Relaxed structures from a DFT study of interstitial H near the interface of amorphous SiO2 on amorphous InGaZnO4

They can include metastable forms and reference structures, such as a clean host or a free molecule. Learned potentials proposed many of the starting structures, and made any amorphous part.

A periodic cell (Ga20HIn20O150Si35Zn20, charge +1), relaxed in r2SCAN:
246
Lattice="11 0 0 0 11 0 0 0 26.3236" pbc="T T T"
Si 9.329 10.088 0.113
O 4.743 10.278 0.092
O 7.635 9.976 0.176
O 6.732 1.899 0.428
O 9.78 0.549 0.492
O 1.552 7.474 0.517
Zn 8.842 2.142 0.629
O 4.649 3.755 0.595
Zn 0.467 5.781 0.578
Ga 6.285 0.16 0.718
O 2.159 2.508 0.729
O 2.08 10.421 0.805
In 5.417 5.802 0.933
O 9.562 6.007 1.012
O 6.665 7.466 1.161
O 10.01 9.026 1.165
In 8.654 7.562 1.912
Ga 0.908 8.733 1.884
Zn 3.007 3.887 1.963
In 1.87 1.011 2.178
O 9.053 3.244 2.195
O 1.077 4.748 2.205
O 6.041 10.813 2.482
Zn 4.586 9.408 2.634
O 4.296 5.43 2.68
O 2.677 8.472 2.823
Ga 10.694 3.639 2.867
O 10.946 7.493 3.094
O 0.707 10.267 3.135
O 6.002 2.879 3.169
O 3.487 10.946 3.304
O 0.476 2.057 3.361
O 3.152 2.549 3.423
Zn 7.852 2.512 3.471
Zn 3.652 7.018 3.723
O 8.169 8.568 3.675
Ga 5.548 4.542 3.785
Zn 7.39 10.306 3.828
O 7.008 5.668 3.903
Zn 0.811 5.931 3.888
In 5.005 1.24 3.974
Ga 2.23 9.858 4.136
O 8.549 0.841 4.213
O 5.114 8.265 4.194
O 10.351 4.57 4.495
In 10.631 0.617 4.636
Zn 6.819 7.452 4.815
In 9.968 8.197 4.802
O 2.412 6.177 4.954
Ga 2.506 2.228 5.129
O 6.152 10.933 5.245
O 1.734 0.566 5.389
O 4.756 4.613 5.448
In 8.394 4.982 5.357
O 7.29 3.19 5.583
O 2.635 9.037 5.697
O 10.535 9.87 5.79
O 4.208 1.914 5.896
O 8.598 6.993 5.877
Zn 5.006 9.38 5.89
O 0.215 7.035 6.138
O 1.822 3.588 6.212
In 7.913 1.235 6.31
O 10.105 1.865 6.294
Zn 10.841 3.667 6.298
Ga 3.125 4.959 6.264
Ga 1.938 7.535 6.503
Ga 5.612 3.511 6.715
O 6.165 7.963 6.817
In 1.948 10.497 7.242
O 9.427 4.795 7.283
O 3.172 6.431 7.414
O 6.099 1.811 7.533
Ga 10.006 6.643 7.51
O 4.224 10.145 7.538
O 8.068 10.501 7.498
Ga 4.455 0.971 7.61
Zn 9.955 9.872 7.645
O 6.507 4.939 7.662
Ga 7.47 8.763 7.843
O 3.958 3.929 7.899
Zn 5.277 6.588 7.944
O 2.717 1.267 8.228
O 1.632 8.604 8.193
Zn 10.364 1.681 8.319
O 9.194 8.133 8.304
O 8.477 2.238 8.384
Ga 2.411 3.042 8.518
Ga 7.936 4.054 8.531
O 0.282 10.981 8.475
O 0.57 3.248 8.763
O 0.385 6.137 8.775
Ga 6.818 1.39 9.248
In 2.29 6.952 9.417
O 4.418 7.568 9.47
O 5.027 0.694 9.646
O 6.81 8.98 9.563
Ga 10.766 4.666 9.666
In 4.753 9.591 9.682
O 6.605 3.223 9.842
Zn 4.891 4.181 9.935
O 8.919 4.853 9.906
Zn 0.954 9.623 9.973
O 3.171 3.07 10.298
O 7.677 0.608 10.673
O 3.425 5.613 10.683
O 2.862 10.105 10.73
O 6.229 5.8 10.785
In 8.384 9.57 10.764
O 10.344 10.234 10.895
In 3.19 1.117 10.953
O 1.403 7.98 11.11
Ga 7.972 5.717 11.311
Ga 4.791 6.784 11.279
O 9.806 2.394 11.39
O 0.447 4.928 11.368
In 7.763 2.56 11.532
Zn 2.293 4.272 11.559
O 8.974 7.204 11.698
Ga 10.644 0.819 11.819
O 1.327 1.535 11.966
O 4.766 8.526 12.01
In 0.137 6.889 12.373
O 5.941 2.551 12.513
Zn 10.262 3.877 12.618
O 8.09 4.374 12.614
In 2.695 8.909 12.731
O 7.582 9.474 12.681
O 3.686 1.254 13.036
O 4.478 5.97 13.227
O 9.959 0.071 13.441
O 2.471 4.204 13.488
O 2.085 6.89 13.485
Zn 8.528 7.971 13.499
Ga 5.771 9.234 13.47
O 5.977 0.114 13.595
Zn 7.957 0.156 13.642
Si 5.191 1.544 13.572
O 10.293 5.532 13.745
O 10.397 8.401 13.706
O 1.389 10.149 13.765
H 5.248 5.851 13.868
In 1.918 2.085 13.952
Si 3.014 5.661 14.004
O 10.871 2.739 14.14
O 8.261 2.004 14.212
Si 10.859 9.882 14.167
In 6.838 3.642 14.328
O 6.77 7.986 14.517
O 4.113 9.241 14.483
O 5.302 2.38 14.929
O 6.269 5.469 14.965
Si 9.582 2.49 15.063
Si 9.771 5.441 15.25
O 9.009 3.991 15.514
O 8.636 6.58 15.512
O 3.329 5.662 15.586
Si 7.004 6.763 15.562
O 10.401 10.017 15.73
O 2.164 2.035 15.926
Si 4.111 9.707 16.058
O 0.028 5.562 16.219
O 9.88 1.541 16.317
O 5.448 10.596 16.271
O 2.803 10.535 16.492
O 7.965 10.803 16.536
Si 9.573 10.988 16.716
O 4.27 8.445 17.041
Si 2.509 1.025 17.107
O 4.506 3.8 17.072
Si 3.537 5.079 17.091
O 6.553 7.106 17.055
Si 6.552 0.198 17.268
O 6.371 1.804 17.431
O 2.061 4.781 17.703
Si 0.575 5.423 17.719
Si 5.202 7.447 17.894
O 3.82 1.455 17.977
Si 5.007 2.544 17.951
O 4.295 6.13 18.07
O 1.3 0.968 18.178
O 10.01 10.705 18.232
O 0.614 6.934 18.301
O 10.546 4.506 18.564
O 6.463 10.54 18.744
Si 10.999 0.691 19.069
O 10.105 2.015 19.34
O 5.751 8.071 19.29
O 5.373 3.082 19.438
O 2.621 8.082 19.626
Si 1.175 7.359 19.745
Si 10.337 3.525 19.832
Si 5.868 9.588 19.901
O 4.342 9.937 20.338
O 3.134 4.003 20.439
O 0.423 0.024 20.463
O 0.184 8.391 20.497
O 1.345 6.01 20.607
O 0.666 3.492 20.736
Si 4.712 3.83 20.692
O 9.095 4.055 20.744
O 5.297 5.331 20.894
Si 3.353 8.79 20.895
Si 1.792 4.556 21.121
Si 0.65 9.703 21.347
O 6.724 9.733 21.256
O 4.093 7.628 21.76
O 2.204 9.511 21.771
O 4.946 2.98 22.044
Si 5.054 6.377 22.102
Si 8.814 3.93 22.331
O 6.518 6.936 22.445
O 7.52 3.016 22.595
O 1.957 4.692 22.713
O 10.825 9.835 22.706
Si 6.745 10.333 22.782
O 6.059 0.798 22.868
O 8.934 8.022 22.872
Si 6.085 2.394 23.022
O 10.156 3.377 23.036
O 8.563 5.384 23.071
O 8.323 10.585 23.098
Si 7.887 6.867 23.255
O 4.412 5.541 23.365
Si 9.445 9.476 23.415
O 6.08 9.341 23.849
Si 2.955 5.039 23.917
O 5.737 2.832 24.546
Si 10.582 3.407 24.602
O 2.385 6.324 24.739
O 0.753 2.32 24.828
O 2.992 3.676 24.808
O 7.609 6.923 24.862
O 9.723 9.458 24.998
O 3.008 0.907 25.14
O 2.839 9.069 25.079
O 10.922 4.901 25.186
Si 2.26 2.352 25.435
O 9.149 3.146 25.36
In 8.719 5.245 25.65
Si 2.762 7.561 25.717
In 6.203 8.441 25.651
Si 3.148 10.456 25.903
Si 5.942 3.203 26.104
O 4.315 7.281 26.21
O 6.872 4.546 26.296

A periodic cell (Ga20HIn20O150Si35Zn20, charge +1), relaxed in HSE06:
246
Lattice="11 0 0 0 11 0 0 0 26.3236" pbc="T T T"
O 4.751 10.306 0.027
Si 9.317 10.082 0.092
O 7.626 9.973 0.176
O 9.768 0.544 0.437
O 6.721 1.904 0.43
O 1.553 7.492 0.52
Zn 8.845 2.142 0.584
O 4.649 3.763 0.582
Zn 0.444 5.805 0.576
Ga 6.271 0.161 0.699
O 2.159 2.499 0.717
O 2.121 10.441 0.804
In 5.398 5.804 0.916
O 9.539 6.034 1.006
O 6.662 7.452 1.117
O 9.999 9.036 1.157
In 8.629 7.594 1.876
Ga 0.909 8.731 1.896
Zn 3 3.877 1.954
In 1.878 1.009 2.172
O 9.064 3.225 2.168
O 1.06 4.745 2.194
O 6.018 10.809 2.461
O 4.303 5.431 2.673
Zn 4.569 9.416 2.667
O 2.675 8.478 2.837
Ga 10.692 3.626 2.855
O 10.957 7.498 3.095
O 0.712 10.273 3.113
O 5.99 2.87 3.197
O 0.466 2.039 3.34
O 3.475 10.95 3.332
O 3.133 2.539 3.412
Zn 7.844 2.505 3.426
O 8.162 8.573 3.644
Zn 3.643 7.015 3.731
Ga 5.532 4.536 3.792
Zn 7.385 10.32 3.807
O 6.992 5.646 3.909
Zn 0.806 5.922 3.881
In 4.992 1.237 3.977
Ga 2.208 9.865 4.144
O 8.537 0.857 4.208
O 5.109 8.259 4.208
O 10.336 4.556 4.48
In 10.615 0.623 4.623
Zn 6.822 7.444 4.795
In 9.952 8.18 4.779
O 2.402 6.178 4.964
Ga 2.49 2.216 5.119
O 6.149 10.944 5.228
In 8.399 4.978 5.334
O 1.703 0.562 5.389
O 4.737 4.603 5.455
O 7.282 3.211 5.611
O 2.598 9.043 5.705
O 10.497 9.866 5.73
O 8.589 6.98 5.829
O 4.184 1.898 5.877
Zn 5.029 9.391 5.894
O 0.202 7.05 6.14
O 1.804 3.591 6.169
In 7.9 1.252 6.302
O 10.085 1.862 6.284
Zn 10.83 3.661 6.289
Ga 3.106 4.948 6.272
Ga 1.928 7.532 6.507
Ga 5.613 3.531 6.722
O 6.175 7.979 6.83
In 1.936 10.495 7.242
O 9.41 4.811 7.272
O 3.159 6.427 7.419
O 6.069 1.825 7.526
Ga 10.006 6.642 7.506
O 4.218 10.156 7.53
O 8.069 10.511 7.463
Ga 4.429 0.983 7.586
Zn 9.948 9.866 7.589
O 6.471 4.941 7.701
O 3.919 3.914 7.897
Zn 5.262 6.619 7.938
Ga 7.47 8.789 7.85
O 2.696 1.262 8.199
O 1.639 8.607 8.203
Zn 10.344 1.675 8.309
O 9.184 8.132 8.264
O 8.451 2.253 8.373
Ga 2.396 3.02 8.546
Ga 7.931 4.067 8.523
O 0.261 10.965 8.452
O 0.558 3.25 8.758
O 0.384 6.138 8.776
Ga 6.772 1.428 9.242
In 2.288 6.963 9.422
O 4.412 7.591 9.48
O 5 0.704 9.642
O 6.809 9.036 9.563
Ga 10.768 4.671 9.669
In 4.734 9.612 9.656
O 6.592 3.239 9.854
Zn 4.873 4.187 9.912
O 8.921 4.835 9.907
Zn 0.94 9.622 9.985
O 3.152 3.049 10.312
O 7.653 0.653 10.646
O 3.445 5.614 10.664
O 2.869 10.112 10.742
O 6.251 5.83 10.8
In 8.354 9.665 10.769
O 10.328 10.259 10.899
In 3.202 1.112 11.005
O 1.406 7.97 11.123
Ga 7.987 5.709 11.318
Ga 4.803 6.793 11.275
O 9.813 2.366 11.431
O 0.453 4.923 11.368
In 7.78 2.575 11.516
Zn 2.306 4.291 11.563
O 9.007 7.166 11.72
Ga 10.662 0.808 11.875
O 1.348 1.506 12.024
O 4.756 8.513 12.04
In 0.14 6.879 12.387
O 5.992 2.531 12.538
Zn 10.276 3.864 12.636
O 8.109 4.361 12.612
In 2.701 8.884 12.745
O 7.585 9.488 12.679
O 3.718 1.286 13.062
O 4.486 5.957 13.236
O 9.972 0.039 13.475
O 2.488 4.202 13.493
O 2.1 6.876 13.487
Zn 8.535 7.976 13.474
Ga 5.777 9.226 13.483
O 5.989 0.105 13.628
Si 5.226 1.544 13.597
Zn 7.968 0.147 13.713
O 10.402 8.379 13.73
O 10.322 5.514 13.763
O 1.397 10.098 13.784
H 5.258 5.832 13.865
In 1.947 2.11 13.983
Si 3.029 5.655 14.015
O 8.292 2.002 14.246
O 10.895 2.727 14.162
Si 10.872 9.851 14.197
In 6.879 3.636 14.332
O 6.798 7.981 14.514
O 4.131 9.237 14.501
O 5.35 2.385 14.944
O 6.304 5.464 14.94
Si 9.612 2.484 15.09
Si 9.795 5.435 15.264
O 9.045 3.984 15.539
O 8.655 6.564 15.518
O 3.339 5.649 15.594
Si 7.03 6.753 15.553
O 10.409 9.995 15.757
O 2.173 1.999 15.947
Si 4.133 9.696 16.074
O 0.046 5.575 16.232
O 9.912 1.525 16.334
O 5.463 10.589 16.295
O 2.824 10.514 16.516
O 7.978 10.817 16.545
Si 9.588 10.979 16.734
O 6.573 7.088 17.043
O 4.298 8.43 17.046
Si 2.52 0.998 17.13
O 4.492 3.784 17.089
Si 3.547 5.079 17.102
Si 6.566 0.199 17.286
O 6.369 1.799 17.458
O 2.071 4.809 17.719
Si 0.581 5.436 17.733
Si 5.234 7.434 17.89
O 3.824 1.44 17.998
Si 5.002 2.535 17.969
O 4.326 6.121 18.067
O 1.315 0.926 18.201
O 0.599 6.944 18.318
O 10.013 10.697 18.251
O 10.557 4.508 18.565
O 6.493 10.533 18.754
Si 0.006 0.679 19.084
O 10.129 2.014 19.332
O 5.787 8.064 19.279
O 5.36 3.079 19.452
O 2.615 8.088 19.623
Si 10.342 3.522 19.826
Si 1.174 7.363 19.755
Si 5.889 9.576 19.897
O 4.361 9.921 20.32
O 0.408 0.023 20.489
O 3.127 3.991 20.474
O 0.192 8.392 20.517
O 1.355 6.012 20.605
O 0.658 3.503 20.743
Si 4.705 3.821 20.708
O 9.086 4.035 20.722
O 5.287 5.321 20.902
Si 3.359 8.792 20.883
Si 1.783 4.561 21.133
O 6.734 9.731 21.252
Si 0.661 9.703 21.362
O 4.089 7.626 21.745
O 2.222 9.527 21.76
O 4.952 2.967 22.052
Si 5.042 6.375 22.098
Si 8.808 3.931 22.309
O 6.502 6.935 22.443
O 7.523 3.014 22.588
O 1.932 4.714 22.723
O 10.85 9.811 22.729
O 8.927 8.02 22.843
Si 6.769 10.335 22.771
O 6.082 0.794 22.871
Si 6.097 2.388 23.022
O 10.15 3.394 23.022
O 8.555 5.39 23.02
O 8.349 10.584 23.07
Si 7.884 6.863 23.226
O 4.389 5.551 23.358
Si 9.45 9.461 23.401
O 6.117 9.341 23.84
Si 2.937 5.052 23.919
O 5.75 2.829 24.544
Si 10.568 3.441 24.586
O 0.735 2.356 24.828
O 2.978 3.688 24.803
O 2.38 6.333 24.751
O 7.615 6.913 24.833
O 9.692 9.424 24.988
O 2.978 0.917 25.108
O 2.829 9.08 25.072
O 10.893 4.932 25.175
O 9.137 3.181 25.34
Si 2.244 2.361 25.423
In 6.208 8.437 25.627
In 8.704 5.261 25.654
Si 2.757 7.578 25.716
Si 3.152 10.475 25.878
Si 5.942 3.209 26.099
O 4.309 7.294 26.203
O 6.861 4.555 26.293

A periodic cell (Ga20HIn20O150Si35Zn20, charge +1), relaxed in HSE06:
246
Lattice="11 0 0 0 11 0 0 0 26.3236" pbc="T T T"
Si 9.309 10.067 0.108
O 7.623 9.953 0.233
O 9.769 0.539 0.384
O 6.73 1.885 0.358
Zn 8.858 2.142 0.546
O 4.673 3.735 0.527
O 1.576 7.493 0.523
Zn 0.446 5.814 0.598
Ga 6.273 0.16 0.727
O 2.191 2.503 0.743
O 2.179 10.457 0.826
In 5.404 5.768 0.886
O 9.537 6.046 0.994
O 6.652 7.425 1.101
O 10.015 9.043 1.175
In 8.612 7.604 1.852
Ga 0.937 8.722 1.922
Zn 2.997 3.88 1.995
O 9.071 3.215 2.142
In 1.907 1.005 2.211
O 1.053 4.73 2.196
O 6.015 10.806 2.491
O 4.32 5.4 2.66
Zn 4.59 9.409 2.757
Ga 10.694 3.601 2.857
O 2.722 8.475 2.858
O 10.989 7.483 3.095
O 0.749 10.267 3.119
O 5.994 2.837 3.213
O 0.452 2.011 3.34
Zn 7.856 2.489 3.402
O 3.488 10.954 3.401
O 3.124 2.554 3.475
O 8.159 8.577 3.618
Zn 3.666 6.993 3.749
Ga 5.548 4.514 3.799
Zn 7.404 10.324 3.842
O 7.016 5.608 3.886
Zn 0.806 5.899 3.896
In 5.014 1.222 4.046
O 8.541 0.87 4.229
Ga 2.213 9.852 4.184
O 5.135 8.23 4.293
O 10.359 4.512 4.499
In 10.616 0.635 4.67
Zn 6.841 7.412 4.793
In 9.931 8.15 4.759
O 2.417 6.135 4.94
Ga 2.526 2.208 5.191
In 8.422 4.962 5.343
O 6.18 10.926 5.288
O 1.698 0.577 5.451
O 4.776 4.609 5.477
O 7.286 3.22 5.64
O 2.611 9.018 5.729
O 10.528 9.833 5.678
O 8.542 6.97 5.787
O 4.215 1.884 5.934
Zn 5.067 9.335 6.004
O 0.159 6.989 6.106
In 7.869 1.269 6.342
O 10.045 1.882 6.332
O 1.853 3.568 6.316
Zn 10.838 3.664 6.344
Ga 3.155 5.001 6.296
Ga 1.859 7.53 6.511
Ga 5.673 3.586 6.772
O 6.239 8.013 7.013
O 9.418 4.815 7.295
In 2.018 10.492 7.295
O 2.97 6.399 7.457
Zn 10.051 9.827 7.546
O 8.202 10.562 7.459
O 6.126 1.915 7.637
Ga 10.033 6.626 7.551
O 4.227 10.208 7.561
Ga 4.499 1.03 7.663
O 6.559 4.925 7.813
O 3.981 3.921 7.903
Ga 7.547 8.91 7.917
O 9.223 8.136 8.25
O 1.511 8.614 8.152
O 2.725 1.305 8.273
Zn 10.307 1.658 8.344
Ga 2.348 3.093 8.412
Zn 5.738 6.697 8.414
O 0.287 10.999 8.433
O 8.448 2.271 8.569
Ga 7.999 4.078 8.645
O 0.517 3.256 8.775
O 0.38 6.168 8.833
In 2.307 7.027 9.403
Ga 6.777 1.596 9.475
O 4.358 7.716 9.485
O 5.016 0.782 9.641
O 6.869 9.238 9.616
Ga 10.836 4.69 9.736
In 4.765 9.697 9.74
Zn 4.793 4.16 9.791
Zn 0.788 9.629 9.931
O 8.994 4.944 9.954
O 6.557 3.364 10.124
O 3.046 3.109 10.26
O 6.385 6.33 10.436
O 2.698 10.125 10.489
O 3.574 5.63 10.576
In 2.981 1.132 10.71
O 10.237 10.436 10.866
O 7.496 0.823 11.007
In 8.276 9.837 10.968
O 1.373 8.041 11.104
Ga 8.013 5.98 11.154
Ga 4.829 6.905 11.275
O 0.627 4.961 11.396
O 9.692 2.535 11.556
Zn 2.494 4.378 11.618
O 9.069 7.333 11.741
Ga 10.538 0.944 11.901
O 4.781 8.755 11.933
In 7.621 2.688 12.031
O 1.306 1.512 12.086
In 0.175 6.949 12.398
O 3.825 0.441 12.494
O 7.773 4.732 12.531
In 2.73 9.198 12.578
Zn 10.658 3.799 12.666
O 5.634 2.556 12.91
O 7.579 9.515 12.89
O 4.614 6.325 13.066
Si 4.874 1.191 13.445
H 7.269 4.935 13.351
O 9.932 0.044 13.481
O 2.921 4.481 13.525
O 2.122 7.157 13.5
Ga 5.731 9.19 13.526
Zn 8.534 7.944 13.58
O 10.372 5.468 13.683
O 10.448 8.411 13.783
O 5.95 0.092 13.91
Zn 7.915 0.189 13.918
Si 3.245 6.082 13.876
O 1.376 10.267 13.882
O 8.257 2.079 14.093
In 1.786 1.459 14.155
O 10.922 2.619 14.191
Si 10.826 9.897 14.237
O 6.598 7.762 14.405
In 4.814 3.839 14.451
O 4.048 9.241 14.515
O 3.923 1.904 14.582
O 6.401 5.052 14.841
Si 9.527 2.521 15.022
Si 9.772 5.436 15.172
O 8.541 6.515 15.237
Si 6.881 6.493 15.369
O 3.597 5.873 15.499
O 9.173 4.003 15.57
O 10.364 10.034 15.793
O 1.652 1.707 16.141
Si 4.054 9.591 16.106
O 10.934 5.828 16.194
O 9.716 1.55 16.294
O 5.376 10.457 16.407
O 7.887 10.8 16.478
O 2.774 10.396 16.645
Si 9.496 0.02 16.73
O 4.396 3.789 16.761
O 6.501 6.839 16.894
Si 3.538 5.206 16.989
O 4.247 8.267 16.993
O 6.181 1.799 17.219
Si 6.495 0.194 17.252
Si 2.345 0.845 17.271
O 2.038 4.917 17.474
Si 0.532 5.526 17.64
Si 4.875 2.572 17.813
Si 5.275 7.349 17.819
O 3.665 1.542 17.938
O 4.356 6.032 18.102
O 0.596 6.979 18.333
O 9.878 10.734 18.257
O 1.335 0.647 18.513
O 10.606 4.517 18.491
O 6.524 10.671 18.777
O 5.905 8.106 19.109
Si 10.88 0.618 19.186
O 5.282 3.249 19.213
O 10.122 2.039 19.287
O 2.627 8.08 19.603
Si 10.367 3.548 19.765
Si 1.194 7.353 19.768
Si 5.94 9.587 19.829
O 4.399 9.902 20.215
O 3.135 3.953 20.474
Si 4.728 3.865 20.601
O 1.402 5.989 20.584
O 0.219 8.357 20.562
O 0.072 10.976 20.642
O 0.68 3.487 20.683
O 9.141 4.085 20.69
O 5.253 5.379 20.825
Si 3.367 8.833 20.832
Si 1.793 4.534 21.126
O 6.755 9.687 21.206
Si 0.628 9.681 21.415
O 2.234 9.646 21.65
O 4.096 7.683 21.723
O 5.116 2.95 21.865
Si 5.02 6.398 22.06
Si 8.871 3.94 22.282
O 6.49 6.913 22.419
O 7.63 2.961 22.542
O 1.911 4.684 22.716
Si 6.837 10.313 22.722
O 6.149 0.777 22.804
O 8.925 7.982 22.822
Si 6.179 2.375 22.936
O 10.944 9.656 22.855
O 10.222 3.437 23.001
O 8.544 5.373 23.005
O 8.43 10.55 22.98
Si 7.867 6.843 23.215
O 4.356 5.542 23.287
Si 9.469 9.4 23.416
O 6.207 9.336 23.816
Si 2.919 5.061 23.903
O 5.78 2.84 24.444
Si 10.603 3.459 24.579
O 2.377 6.362 24.71
O 0.76 2.369 24.848
O 2.983 3.709 24.805
O 7.598 6.899 24.817
O 9.612 9.362 25.009
O 3.006 0.935 25.118
O 2.841 9.095 25.075
O 10.916 4.946 25.181
O 9.161 3.186 25.304
Si 2.269 2.376 25.447
In 8.719 5.264 25.64
In 6.208 8.445 25.624
Si 2.766 7.585 25.705
Si 3.182 10.487 25.883
Si 5.957 3.193 26.021
O 6.876 4.536 26.234
O 4.32 7.274 26.167
O 4.79 10.302 26.312

A periodic cell (Ga20HIn20O150Si35Zn20, net moment 1 μB), relaxed in HSE06:
246
Lattice="11 0 0 0 11 0 0 0 26.3236" pbc="T T T"
Si 9.308 10.078 0.086
O 7.618 9.966 0.168
O 9.748 0.551 0.394
O 6.711 1.899 0.407
O 1.551 7.497 0.521
Zn 8.841 2.154 0.587
O 4.642 3.764 0.556
Zn 0.431 5.807 0.59
Ga 6.273 0.158 0.712
O 2.168 2.505 0.717
O 2.148 10.459 0.81
In 5.388 5.802 0.915
O 9.524 6.054 0.989
O 6.643 7.459 1.112
O 9.99 9.049 1.165
In 8.612 7.605 1.87
Ga 0.929 8.716 1.92
Zn 2.994 3.875 1.977
In 1.91 1.009 2.194
O 9.05 3.221 2.178
O 1.047 4.732 2.188
O 6.045 10.774 2.471
O 4.319 5.406 2.674
Zn 4.614 9.382 2.737
O 2.72 8.463 2.844
Ga 10.687 3.605 2.862
O 10.975 7.483 3.09
O 0.749 10.252 3.117
O 5.989 2.832 3.187
O 0.438 2 3.3
O 3.12 2.53 3.436
O 3.511 10.935 3.35
Zn 7.855 2.496 3.47
O 8.163 8.548 3.651
Ga 5.549 4.503 3.796
Zn 3.661 6.989 3.756
Zn 7.412 10.3 3.846
O 7.013 5.604 3.927
Zn 0.802 5.901 3.903
In 5.036 1.196 4.015
O 8.553 0.838 4.234
Ga 2.237 9.852 4.16
O 5.139 8.208 4.272
O 10.357 4.521 4.496
In 10.636 0.617 4.644
In 9.952 8.163 4.774
O 2.417 6.132 4.942
Zn 6.841 7.392 4.853
Ga 2.556 2.198 5.17
O 6.166 10.883 5.262
O 1.734 0.554 5.391
In 8.41 4.94 5.381
O 4.759 4.568 5.458
O 7.302 3.16 5.582
O 2.621 9.011 5.712
O 10.534 9.843 5.715
O 8.593 6.953 5.823
O 4.251 1.872 5.899
Zn 5.064 9.311 5.977
O 0.191 7.018 6.106
O 1.867 3.556 6.25
O 10.111 1.86 6.298
Zn 10.874 3.654 6.326
Ga 3.15 4.97 6.291
In 7.936 1.25 6.351
Ga 1.894 7.523 6.523
Ga 5.649 3.517 6.739
O 6.234 7.946 6.963
O 9.457 4.786 7.283
In 1.998 10.483 7.251
O 3.001 6.375 7.45
Ga 10.019 6.625 7.509
O 8.165 10.518 7.463
Ga 4.503 0.969 7.642
O 6.131 1.83 7.592
Zn 10.035 9.833 7.595
O 4.248 10.147 7.559
O 6.598 4.9 7.669
O 3.995 3.885 7.902
Ga 7.529 8.846 7.893
O 2.743 1.258 8.17
O 1.598 8.619 8.189
Zn 10.369 1.658 8.332
O 9.222 8.127 8.253
O 8.49 2.222 8.435
Zn 5.703 6.617 8.384
O 0.315 10.979 8.444
Ga 2.399 3.015 8.466
Ga 7.967 4.021 8.603
O 0.567 3.255 8.74
O 0.369 6.162 8.786
Ga 6.816 1.466 9.382
In 2.301 6.962 9.404
O 4.363 7.633 9.506
O 6.848 9.098 9.601
O 5.033 0.705 9.664
Ga 10.784 4.678 9.656
In 4.753 9.615 9.7
Zn 4.84 4.083 9.829
O 6.629 3.282 9.918
O 8.951 4.882 9.926
Zn 0.929 9.631 9.982
O 3.127 3.008 10.257
O 6.29 6.085 10.404
O 3.497 5.554 10.572
O 2.869 10.115 10.746
O 7.668 0.694 10.815
O 10.311 10.323 10.85
In 8.354 9.661 10.896
In 3.169 1.111 11.008
O 1.404 7.985 11.098
Ga 7.933 5.835 11.221
O 0.539 4.953 11.322
Ga 4.797 6.723 11.312
O 9.782 2.475 11.432
Zn 2.377 4.275 11.527
O 9.024 7.263 11.634
Ga 10.6 0.868 11.846
In 7.752 2.618 11.791
O 1.296 1.556 11.994
O 4.753 8.467 12.079
O 5.736 2.489 12.344
In 0.149 6.889 12.346
Zn 10.562 3.819 12.608
O 7.642 4.586 12.558
In 2.701 8.897 12.732
O 7.571 9.452 12.808
H 6.843 6.82 12.889
O 3.629 1.134 13.076
O 4.577 5.683 13.072
O 9.939 0.017 13.413
O 2.204 6.839 13.389
Si 5.141 1.54 13.542
O 2.467 4.152 13.461
Zn 8.514 7.87 13.514
Ga 5.749 9.212 13.535
O 10.253 5.481 13.647
O 5.95 0.131 13.658
Zn 7.93 0.174 13.747
O 10.403 8.359 13.699
O 1.373 10.1 13.766
In 5.998 4.217 13.877
Si 3.131 5.602 13.899
In 1.918 2.046 13.995
O 8.244 2.072 13.998
O 10.872 2.675 14.146
Si 10.839 9.848 14.151
O 4.08 9.233 14.517
O 6.66 7.881 14.556
O 5.162 2.544 14.777
Si 9.478 2.528 14.967
Si 9.767 5.433 15.184
O 8.665 6.631 15.391
O 9.092 4.007 15.523
O 6.354 5.339 15.489
O 3.424 5.628 15.488
Si 7.032 6.74 15.67
O 10.354 10.001 15.707
O 2.132 1.957 15.962
O 0.031 5.669 16.141
Si 4.08 9.681 16.087
O 9.733 1.529 16.207
O 5.381 10.619 16.278
O 7.897 10.769 16.486
O 2.762 10.47 16.559
Si 9.506 10.994 16.654
Si 3.594 5.11 17.016
O 4.397 3.733 17.072
O 6.718 7.317 17.14
O 4.306 8.435 17.071
Si 2.484 0.969 17.151
Si 6.511 0.188 17.255
O 6.317 1.784 17.423
O 2.094 4.946 17.626
Si 0.579 5.503 17.636
Si 4.96 2.522 17.95
Si 5.293 7.469 17.9
O 3.792 1.409 18.017
O 4.449 6.103 17.974
O 1.278 0.917 18.224
O 9.935 10.752 18.18
O 0.561 6.991 18.28
O 10.596 4.54 18.493
O 6.455 10.517 18.726
Si 10.928 0.699 19.046
O 10.091 2.061 19.28
O 5.729 8.068 19.348
O 5.342 3.088 19.425
O 2.59 8.111 19.597
Si 1.15 7.379 19.717
Si 10.341 3.569 19.758
Si 5.858 9.599 19.903
O 4.333 9.959 20.33
O 0.272 0.024 20.462
O 3.111 3.99 20.46
O 0.161 8.39 20.497
O 1.35 6.026 20.562
O 0.644 3.521 20.698
Si 4.693 3.838 20.678
O 9.103 4.093 20.682
O 5.247 5.351 20.869
Si 3.322 8.822 20.86
Si 1.767 4.576 21.102
O 6.718 9.781 21.247
Si 0.603 9.716 21.329
O 4.037 7.655 21.74
O 2.173 9.576 21.707
O 4.965 2.997 22.028
Si 5 6.402 22.069
Si 8.815 3.959 22.267
O 6.464 6.953 22.421
O 7.539 3.02 22.532
O 1.905 4.735 22.695
O 10.823 9.801 22.717
O 8.887 8.032 22.832
Si 6.755 10.36 22.774
O 6.076 0.823 22.883
Si 6.111 2.421 22.999
O 10.147 3.427 23.005
O 8.527 5.407 22.986
O 8.335 10.598 23.083
Si 7.845 6.872 23.207
O 4.357 5.568 23.328
Si 9.426 9.462 23.401
O 6.102 9.353 23.828
Si 2.909 5.069 23.897
O 5.781 2.884 24.518
Si 10.556 3.458 24.575
O 2.358 6.353 24.733
O 0.725 2.376 24.829
O 2.958 3.705 24.783
O 7.576 6.908 24.814
O 9.68 9.403 24.985
O 2.971 0.932 25.098
O 2.825 9.093 25.073
O 10.879 4.949 25.169
O 9.127 3.191 25.328
Si 2.238 2.376 25.423
In 8.692 5.275 25.642
In 6.184 8.45 25.622
Si 2.747 7.587 25.709
Si 3.16 10.491 25.874
Si 5.946 3.216 26.089
O 4.3 7.288 26.185
O 6.869 4.556 26.317
O 4.765 10.322 26.319
